Relaxed structures from a DFT study of S at the Σ5 (310)[001] symmetric tilt grain boundary in fcc Rh

They can include metastable forms and reference structures, such as a clean host or a free molecule. Learned potentials proposed many of the starting structures, and made any amorphous part.

A periodic cell (Rh152S), relaxed in r2SCAN with the first 24 atoms held:
153
Lattice="7.6012 6.0093 0 -7.6012 6.0093 0 0 0 23.541" pbc="T T T"
Rh -1.9 2.79 0.584
Rh 1.9 2.79 0.584
Rh -1.9 8.799 0.584
Rh 1.9 8.799 0.584
Rh 0 0.885 0.99
Rh -3.801 6.894 0.99
Rh 0 6.894 0.99
Rh 3.801 6.894 0.99
Rh -5.701 5.105 1.767
Rh -1.9 5.105 1.767
Rh 1.9 5.105 1.767
Rh 5.701 5.105 1.767
Rh -1.9 2.1 21.774
Rh 1.9 2.1 21.774
Rh -1.9 8.109 21.774
Rh 1.9 8.109 21.774
Rh -3.8 3.89 22.551
Rh 0 3.889 22.551
Rh 3.8 3.89 22.551
Rh 0 9.899 22.551
Rh -5.701 5.795 22.957
Rh -1.9 5.795 22.957
Rh 1.9 5.794 22.957
Rh 5.701 5.795 22.957
Rh -3.794 3.297 2.245
Rh 0.008 3.289 2.257
Rh 3.805 3.29 2.259
Rh 0.008 9.3 2.253
Rh -1.889 1.492 2.839
Rh -5.69 7.499 2.844
Rh -1.894 7.499 2.842
Rh 1.915 7.496 2.849
Rh -3.792 5.677 3.474
Rh 0.009 5.681 3.468
Rh 3.818 5.68 3.468
Rh 0.015 11.69 3.47
Rh -1.884 3.867 4.094
Rh 1.916 3.866 4.096
Rh -1.882 9.88 4.089
Rh 1.919 9.877 4.088
Rh 3.826 8.089 4.643
Rh 0.029 2.069 4.676
Rh -3.786 8.073 4.673
Rh 0.011 8.083 4.663
Rh -1.88 6.276 5.241
Rh 1.917 6.289 5.239
Rh 5.734 6.294 5.239
Rh -5.681 6.281 5.254
Rh 3.823 4.48 5.84
Rh -3.781 4.465 5.867
Rh 0.021 4.467 5.854
Rh 0.033 10.481 5.861
Rh -1.861 2.652 6.481
Rh 1.934 2.659 6.494
Rh -1.861 8.653 6.464
Rh 1.93 8.661 6.459
Rh 0.014 6.856 7.049
Rh 3.826 6.888 7.009
Rh 0.033 0.858 7.081
Rh -3.769 6.854 7.074
Rh -1.875 5.048 7.635
Rh 1.932 5.058 7.613
Rh 5.742 5.081 7.601
Rh -5.67 5.063 7.651
Rh -3.767 3.223 8.249
Rh 3.872 3.253 8.158
Rh 0.031 9.23 8.227
Rh 0.033 3.294 8.304
Rh -1.886 7.413 8.908
Rh 1.907 7.405 8.87
Rh 5.781 7.44 8.935
Rh -5.574 7.409 8.96
Rh 3.851 5.779 9.317
Rh -3.752 5.602 9.483
Rh 0.022 5.669 9.454
Rh 0.008 11.633 9.477
Rh -1.789 9.8 9.922
Rh 1.924 9.763 9.923
Rh -1.918 3.795 9.986
S 1.145 3 10.23
Rh 3.306 3.711 10.589
Rh 0.029 8.023 10.787
Rh 3.8 8.035 10.797
Rh 1.932 6.004 11.134
Rh -5.721 5.912 11.197
Rh 5.563 6.003 11.191
Rh -1.81 6.062 11.196
Rh -0.111 1.643 11.533
Rh -3.803 7.519 11.733
Rh -1.914 9.313 12.343
Rh 1.876 9.283 12.339
Rh -1.995 3.321 12.384
Rh 1.726 3.43 12.449
Rh -0.047 11.169 12.84
Rh -3.838 5.128 12.862
Rh -0.075 5.221 12.891
Rh 3.745 5.171 12.857
Rh -5.758 6.978 13.507
Rh -1.942 6.984 13.529
Rh 1.861 6.957 13.492
Rh 5.64 6.966 13.52
Rh -0.03 8.767 14.044
Rh -0.094 2.773 14.119
Rh 3.748 8.744 14.075
Rh -3.853 8.803 14.093
Rh -5.742 4.554 14.651
Rh -1.952 4.563 14.687
Rh 1.842 4.572 14.735
Rh 5.664 4.558 14.663
Rh -0.041 0.356 15.266
Rh -3.848 6.374 15.272
Rh -0.042 6.377 15.286
Rh 3.753 6.353 15.29
Rh -1.958 2.144 15.911
Rh 1.859 2.154 15.897
Rh -1.934 8.174 15.894
Rh 1.862 8.161 15.878
Rh -3.839 3.948 16.479
Rh -0.043 3.95 16.501
Rh 3.767 3.948 16.496
Rh -0.029 9.958 16.47
Rh -5.734 5.739 17.048
Rh -1.933 5.745 17.064
Rh 1.871 5.744 17.089
Rh 5.661 5.732 17.062
Rh -0.032 1.528 17.669
Rh -3.829 7.541 17.672
Rh -0.03 7.545 17.671
Rh 3.765 7.545 17.683
Rh -1.925 3.337 18.298
Rh 1.875 3.334 18.298
Rh -1.924 9.345 18.293
Rh 1.872 9.343 18.289
Rh -3.825 5.123 18.866
Rh -0.023 5.132 18.881
Rh 3.777 5.131 18.886
Rh -0.023 11.133 18.864
Rh -5.721 6.913 19.438
Rh -1.923 6.916 19.445
Rh 5.681 6.916 19.445
Rh 1.876 6.923 19.453
Rh -0.013 2.709 20.069
Rh -3.815 8.718 20.071
Rh -0.015 8.721 20.073
Rh 3.785 8.72 20.073
Rh -5.713 4.518 20.695
Rh -1.91 4.516 20.698
Rh 1.89 4.52 20.698
Rh 5.69 4.518 20.695
Rh -0.006 0.304 21.279
Rh -3.807 6.314 21.279
Rh -0.009 6.316 21.29
Rh 3.795 6.316 21.289

A slab (Rh152S), relaxed in r2SCAN with the first 24 atoms held:
153
Lattice="7.6012 6.0093 0 -7.6012 6.0093 0 0 0 35.29" pbc="T T F"
Rh -1.902 2.07 15.888
Rh 1.899 2.069 15.888
Rh -1.902 8.079 15.888
Rh 1.899 8.079 15.888
Rh -3.802 3.863 16.633
Rh -0.002 3.863 16.633
Rh 3.799 3.863 16.633
Rh -0.002 9.872 16.633
Rh -5.702 5.768 17.058
Rh -1.902 5.768 17.058
Rh 1.899 5.768 17.058
Rh 5.699 5.768 17.058
Rh -1.902 2.848 18.229
Rh 1.899 2.848 18.229
Rh -1.902 8.857 18.229
Rh 1.899 8.857 18.229
Rh -0.002 0.94 18.611
Rh -3.802 6.949 18.611
Rh -0.002 6.949 18.611
Rh 3.799 6.949 18.611
Rh -5.702 5.164 19.42
Rh -1.902 5.164 19.42
Rh 1.899 5.164 19.42
Rh 5.699 5.164 19.42
Rh -1.906 3.292 6.492
Rh 1.895 3.292 6.492
Rh -1.905 9.301 6.492
Rh 1.895 9.301 6.492
Rh -3.805 5.057 7.04
Rh -0.005 5.057 7.04
Rh 3.796 5.057 7.04
Rh -0.005 11.066 7.04
Rh -5.705 6.87 7.571
Rh -1.905 6.87 7.57
Rh 1.896 6.87 7.571
Rh 5.697 6.87 7.571
Rh -0.005 2.652 8.117
Rh -3.806 8.662 8.117
Rh -0.005 8.662 8.117
Rh 3.795 8.662 8.117
Rh -1.905 4.494 8.756
Rh 1.895 4.494 8.756
Rh -1.905 10.503 8.756
Rh 1.895 10.503 8.756
Rh -0.004 0.302 9.363
Rh -3.805 6.312 9.363
Rh -0.004 6.312 9.363
Rh 3.797 6.312 9.363
Rh -1.904 2.077 9.944
Rh 1.897 2.077 9.944
Rh -1.904 8.086 9.944
Rh 1.897 8.086 9.944
Rh -3.804 3.882 10.553
Rh -0.004 3.882 10.553
Rh 3.797 3.882 10.553
Rh -0.004 9.891 10.553
Rh -5.704 5.674 11.139
Rh -1.903 5.675 11.139
Rh 1.897 5.674 11.139
Rh 5.698 5.675 11.139
Rh -0.003 1.472 11.76
Rh -3.804 7.481 11.76
Rh -0.003 7.481 11.76
Rh 3.798 7.481 11.76
Rh -1.902 3.264 12.359
Rh 1.898 3.264 12.36
Rh -1.902 9.274 12.359
Rh 1.898 9.274 12.36
Rh -3.803 5.068 12.949
Rh -0.003 5.068 12.949
Rh 3.798 5.068 12.949
Rh -0.003 11.078 12.949
Rh -5.704 6.869 13.542
Rh -1.904 6.869 13.542
Rh 1.897 6.869 13.542
Rh 5.698 6.869 13.542
Rh -0.003 2.662 14.161
Rh -3.803 8.672 14.161
Rh -0.003 8.672 14.161
Rh 3.798 8.672 14.16
Rh -1.902 4.473 14.778
Rh 1.899 4.473 14.779
Rh -1.902 10.483 14.778
Rh 1.899 10.483 14.779
Rh -0.001 0.262 15.371
Rh -3.802 6.271 15.371
Rh -0.001 6.271 15.371
Rh 3.799 6.27 15.371
Rh -3.801 3.356 19.916
Rh -0.001 3.355 19.919
Rh 3.8 3.355 19.92
Rh -0.001 9.366 19.916
Rh -1.9 1.559 20.498
Rh 1.899 1.56 20.499
Rh -1.904 7.569 20.498
Rh 1.899 7.569 20.497
Rh -3.804 5.757 21.128
Rh -0.004 5.758 21.127
Rh 3.798 5.758 21.127
Rh -0.003 11.766 21.128
Rh 1.897 9.962 21.747
Rh -1.903 3.952 21.75
Rh 1.897 3.951 21.752
Rh -1.905 9.962 21.751
Rh -0.002 2.149 22.337
Rh -3.805 8.159 22.337
Rh -0.007 8.164 22.332
Rh 3.802 8.164 22.332
Rh -5.704 6.358 22.927
Rh -1.903 6.359 22.929
Rh 1.898 6.367 22.91
Rh 5.699 6.359 22.929
Rh -3.802 4.567 23.529
Rh -0.001 4.563 23.528
Rh 3.794 4.562 23.527
Rh -0.006 10.577 23.529
Rh 1.897 8.773 24.144
Rh -1.902 2.756 24.152
Rh 1.896 2.757 24.157
Rh -1.905 8.765 24.152
Rh -0.004 0.967 24.744
Rh -3.805 6.976 24.743
Rh 0.007 6.974 24.717
Rh 3.785 6.975 24.715
Rh -5.705 5.172 25.348
Rh -1.899 5.174 25.343
Rh 1.897 5.167 25.337
Rh 5.692 5.174 25.341
Rh -3.808 3.396 25.924
Rh -0.008 3.393 25.93
Rh 3.799 3.394 25.93
Rh -0.002 9.405 25.924
Rh -1.912 1.579 26.533
Rh 1.895 1.573 26.516
Rh -1.9 7.588 26.533
Rh 1.895 7.569 26.511
Rh -3.801 5.74 27.176
Rh 0.001 5.754 27.16
Rh 3.79 5.755 27.158
Rh -0.012 11.749 27.177
Rh -1.916 3.958 27.71
Rh 1.894 9.943 27.711
Rh -1.895 9.967 27.71
Rh 1.896 3.991 27.775
Rh -0.004 8.155 28.242
Rh 3.794 8.156 28.243
Rh -0.029 2.146 28.306
Rh -3.783 8.156 28.306
Rh -5.707 6.345 28.807
Rh -1.879 6.379 28.799
Rh 1.896 6.439 28.807
Rh 5.668 6.379 28.8
S 1.894 2.528 29.585

A slab (Rh152S), relaxed in r2SCAN with the first 24 atoms held:
153
Lattice="7.6012 6.0093 0 -7.6012 6.0093 0 0 0 35.29" pbc="T T F"
Rh -1.902 2.07 15.888
Rh 1.899 2.069 15.888
Rh -1.902 8.079 15.888
Rh 1.899 8.079 15.888
Rh -3.802 3.863 16.633
Rh -0.002 3.863 16.633
Rh 3.799 3.863 16.633
Rh -0.002 9.872 16.633
Rh -5.702 5.768 17.058
Rh -1.902 5.768 17.058
Rh 1.899 5.768 17.058
Rh 5.699 5.768 17.058
Rh -1.902 2.848 18.229
Rh 1.899 2.848 18.229
Rh -1.902 8.857 18.229
Rh 1.899 8.857 18.229
Rh -0.002 0.94 18.611
Rh -3.802 6.949 18.611
Rh -0.002 6.949 18.611
Rh 3.799 6.949 18.611
Rh -5.702 5.164 19.42
Rh -1.902 5.164 19.42
Rh 1.899 5.164 19.42
Rh 5.699 5.164 19.42
S -0.006 3.695 5.24
Rh -1.876 3.271 6.438
Rh 1.865 3.274 6.438
Rh -1.909 9.295 6.494
Rh 1.898 9.295 6.494
Rh -3.802 5.044 7.043
Rh 3.793 5.046 7.043
Rh -0.006 5.127 6.988
Rh -0.006 11.061 7.043
Rh -5.704 6.863 7.583
Rh -1.912 6.884 7.585
Rh 1.903 6.884 7.586
Rh 5.693 6.863 7.583
Rh -3.816 8.662 8.112
Rh -0.005 8.662 8.125
Rh 3.804 8.662 8.113
Rh -0.005 2.642 8.152
Rh -1.907 4.498 8.757
Rh 1.897 4.498 8.757
Rh -1.91 10.495 8.756
Rh 1.9 10.495 8.756
Rh -0.004 0.298 9.365
Rh -3.801 6.316 9.358
Rh -0.004 6.301 9.36
Rh 3.793 6.317 9.358
Rh -1.904 2.079 9.946
Rh 1.897 2.079 9.946
Rh -1.888 8.084 9.964
Rh 1.879 8.085 9.966
Rh -3.801 3.876 10.551
Rh -0.005 3.879 10.55
Rh 3.794 3.877 10.551
Rh -0.005 9.9 10.556
Rh -5.698 5.674 11.139
Rh -1.9 5.673 11.14
Rh 1.893 5.673 11.14
Rh 5.692 5.675 11.139
Rh -0.003 1.472 11.763
Rh -3.799 7.481 11.761
Rh -0.003 7.492 11.777
Rh 3.792 7.481 11.762
Rh -1.903 3.263 12.362
Rh 1.898 3.263 12.362
Rh -1.906 9.279 12.364
Rh 1.901 9.28 12.365
Rh -3.801 5.07 12.949
Rh 3.795 5.07 12.948
Rh -0.003 5.065 12.951
Rh -0.003 11.08 12.951
Rh -5.702 6.868 13.542
Rh -1.901 6.866 13.541
Rh 1.893 6.866 13.541
Rh 5.695 6.868 13.542
Rh -0.003 2.662 14.162
Rh -3.803 8.672 14.162
Rh -0.003 8.674 14.165
Rh 3.797 8.672 14.162
Rh -1.902 4.474 14.778
Rh 1.899 4.474 14.779
Rh -1.903 10.485 14.781
Rh 1.899 10.485 14.781
Rh -0.001 0.262 15.371
Rh -3.802 6.271 15.374
Rh -0.002 6.271 15.375
Rh 3.8 6.271 15.374
Rh -3.802 3.355 19.917
Rh -0.001 3.355 19.916
Rh 3.8 3.355 19.917
Rh -0.001 9.364 19.917
Rh -1.902 1.558 20.497
Rh 1.899 1.558 20.497
Rh -1.901 7.568 20.497
Rh 1.899 7.568 20.497
Rh -3.803 5.757 21.127
Rh -0.003 5.757 21.127
Rh 3.798 5.757 21.127
Rh -0.003 11.766 21.127
Rh -1.903 3.951 21.747
Rh 1.897 3.951 21.747
Rh -1.904 9.961 21.747
Rh 1.897 9.961 21.748
Rh -0.003 2.15 22.333
Rh -3.803 8.159 22.333
Rh -0.003 8.159 22.333
Rh 3.798 8.159 22.333
Rh -5.703 6.359 22.925
Rh -1.903 6.358 22.925
Rh 1.898 6.358 22.925
Rh 5.699 6.358 22.925
Rh -3.804 4.564 23.526
Rh -0.003 4.565 23.526
Rh 3.797 4.564 23.526
Rh -0.003 10.574 23.526
Rh -1.903 2.757 24.145
Rh 1.897 2.757 24.145
Rh -1.903 8.766 24.145
Rh 1.897 8.766 24.146
Rh -0.004 0.965 24.73
Rh -3.805 6.975 24.731
Rh -0.004 6.975 24.731
Rh 3.797 6.975 24.731
Rh -5.704 5.17 25.34
Rh -1.904 5.17 25.34
Rh 1.897 5.17 25.34
Rh 5.697 5.17 25.34
Rh -3.805 3.394 25.921
Rh -0.004 3.394 25.921
Rh 3.797 3.394 25.921
Rh -0.004 9.404 25.921
Rh -1.905 1.577 26.528
Rh 1.895 1.576 26.528
Rh -1.906 7.586 26.528
Rh 1.895 7.586 26.528
Rh -3.806 5.744 27.167
Rh -0.005 5.744 27.167
Rh 3.795 5.744 27.167
Rh -0.005 11.754 27.167
Rh -1.905 3.953 27.712
Rh 1.896 3.953 27.712
Rh -1.905 9.963 27.712
Rh 1.896 9.963 27.712
Rh -0.005 2.14 28.244
Rh -3.806 8.15 28.244
Rh -0.005 8.15 28.244
Rh 3.796 8.15 28.244
Rh -5.706 6.384 28.792
Rh -1.905 6.384 28.792
Rh 1.895 6.384 28.792
Rh 5.696 6.384 28.792

A slab (Rh152S), relaxed in r2SCAN with the first 24 atoms held:
153
Lattice="7.6012 6.0093 0 -7.6012 6.0093 0 0 0 35.29" pbc="T T F"
Rh -1.902 2.07 15.888
Rh 1.899 2.069 15.888
Rh -1.902 8.079 15.888
Rh 1.899 8.079 15.888
Rh -3.802 3.863 16.633
Rh -0.002 3.863 16.633
Rh 3.799 3.863 16.633
Rh -0.002 9.872 16.633
Rh -5.702 5.768 17.058
Rh -1.902 5.768 17.058
Rh 1.899 5.768 17.058
Rh 5.699 5.768 17.058
Rh -1.902 2.848 18.229
Rh 1.899 2.848 18.229
Rh -1.902 8.857 18.229
Rh 1.899 8.857 18.229
Rh -0.002 0.94 18.611
Rh -3.802 6.949 18.611
Rh -0.002 6.949 18.611
Rh 3.799 6.949 18.611
Rh -5.702 5.164 19.42
Rh -1.902 5.164 19.42
Rh 1.899 5.164 19.42
Rh 5.699 5.164 19.42
Rh -1.905 3.288 6.495
Rh 1.895 3.288 6.495
Rh -1.905 9.297 6.495
Rh 1.895 9.297 6.495
Rh -3.805 5.053 7.043
Rh -0.005 5.053 7.043
Rh 3.796 5.053 7.043
Rh -0.005 11.063 7.043
Rh -5.705 6.866 7.574
Rh -1.905 6.866 7.574
Rh 1.896 6.866 7.574
Rh 5.697 6.866 7.574
Rh -0.005 2.648 8.12
Rh -3.806 8.658 8.12
Rh -0.005 8.658 8.12
Rh 3.795 8.658 8.12
Rh -1.906 4.49 8.759
Rh 1.895 4.49 8.759
Rh -1.905 10.5 8.759
Rh 1.895 10.5 8.759
Rh -0.004 0.299 9.366
Rh -3.804 6.308 9.366
Rh -0.004 6.308 9.366
Rh 3.797 6.308 9.366
Rh -1.904 2.074 9.947
Rh 1.897 2.074 9.947
Rh -1.904 8.083 9.947
Rh 1.897 8.083 9.947
Rh -3.804 3.879 10.556
Rh -0.004 3.879 10.556
Rh 3.797 3.879 10.556
Rh -0.004 9.888 10.556
Rh -5.704 5.672 11.142
Rh -1.903 5.672 11.142
Rh 1.897 5.672 11.142
Rh 5.698 5.672 11.142
Rh -0.003 1.47 11.762
Rh -3.804 7.479 11.762
Rh -0.003 7.479 11.762
Rh 3.798 7.479 11.762
Rh -1.903 3.262 12.361
Rh 1.898 3.262 12.361
Rh -1.903 9.271 12.361
Rh 1.898 9.271 12.361
Rh -3.804 5.066 12.951
Rh -0.003 5.066 12.951
Rh 3.798 5.066 12.951
Rh -0.003 11.076 12.951
Rh -5.704 6.867 13.543
Rh -1.904 6.867 13.544
Rh 1.897 6.867 13.544
Rh 5.698 6.867 13.544
Rh -0.003 2.661 14.162
Rh -3.803 8.671 14.162
Rh -0.003 8.671 14.162
Rh 3.798 8.671 14.162
Rh -1.902 4.473 14.779
Rh 1.899 4.473 14.78
Rh -1.902 10.482 14.779
Rh 1.899 10.482 14.779
Rh -0.001 0.261 15.372
Rh -3.802 6.27 15.372
Rh -0.001 6.27 15.372
Rh 3.799 6.27 15.371
Rh -3.802 3.354 19.919
Rh -0.001 3.354 19.919
Rh 3.799 3.354 19.918
Rh -0.002 9.366 19.913
Rh -1.903 1.558 20.498
Rh 1.899 1.558 20.497
Rh -1.901 7.566 20.497
Rh 1.898 7.566 20.498
Rh -3.804 5.757 21.128
Rh -0.003 5.755 21.128
Rh 3.798 5.757 21.128
Rh -0.003 11.769 21.124
Rh 1.897 3.949 21.749
Rh -1.904 3.951 21.75
Rh -1.905 9.963 21.746
Rh 1.898 9.962 21.745
Rh -0.004 2.148 22.336
Rh -3.803 8.16 22.335
Rh -0.002 8.165 22.319
Rh 3.797 8.16 22.335
Rh -5.702 6.359 22.927
Rh -1.902 6.358 22.923
Rh 1.897 6.357 22.923
Rh 5.696 6.358 22.927
Rh -3.805 4.562 23.53
Rh -0.005 4.562 23.529
Rh 3.797 4.562 23.531
Rh -0.003 10.578 23.525
Rh -1.894 8.766 24.134
Rh 1.887 8.765 24.132
Rh -1.904 2.756 24.154
Rh 1.896 2.755 24.152
Rh -0.005 0.965 24.739
Rh -3.8 6.977 24.733
Rh -0.005 6.975 24.724
Rh 3.793 6.977 24.733
Rh -5.705 5.171 25.345
Rh -1.909 5.168 25.334
Rh 1.898 5.167 25.334
Rh 5.696 5.171 25.345
Rh -3.809 3.391 25.922
Rh -0.004 3.38 25.908
Rh 3.798 3.391 25.924
Rh -0.004 9.393 25.908
Rh -1.91 1.568 26.535
Rh 1.898 1.568 26.535
Rh -1.897 7.588 26.524
Rh 1.887 7.589 26.523
Rh -0.005 5.78 27.147
Rh -3.799 5.742 27.164
Rh 3.786 5.74 27.163
Rh -0.005 11.75 27.163
Rh -1.904 9.964 27.714
Rh 1.894 9.965 27.713
Rh -1.946 3.943 27.771
Rh 1.934 3.943 27.772
Rh -3.785 8.134 28.245
Rh 3.773 8.134 28.245
Rh -0.007 2.124 28.313
Rh -0.005 8.2 28.25
Rh -5.696 6.354 28.798
Rh -1.932 6.432 28.83
Rh 1.922 6.434 28.83
Rh 5.684 6.354 28.796
S -0.008 4.367 29.046
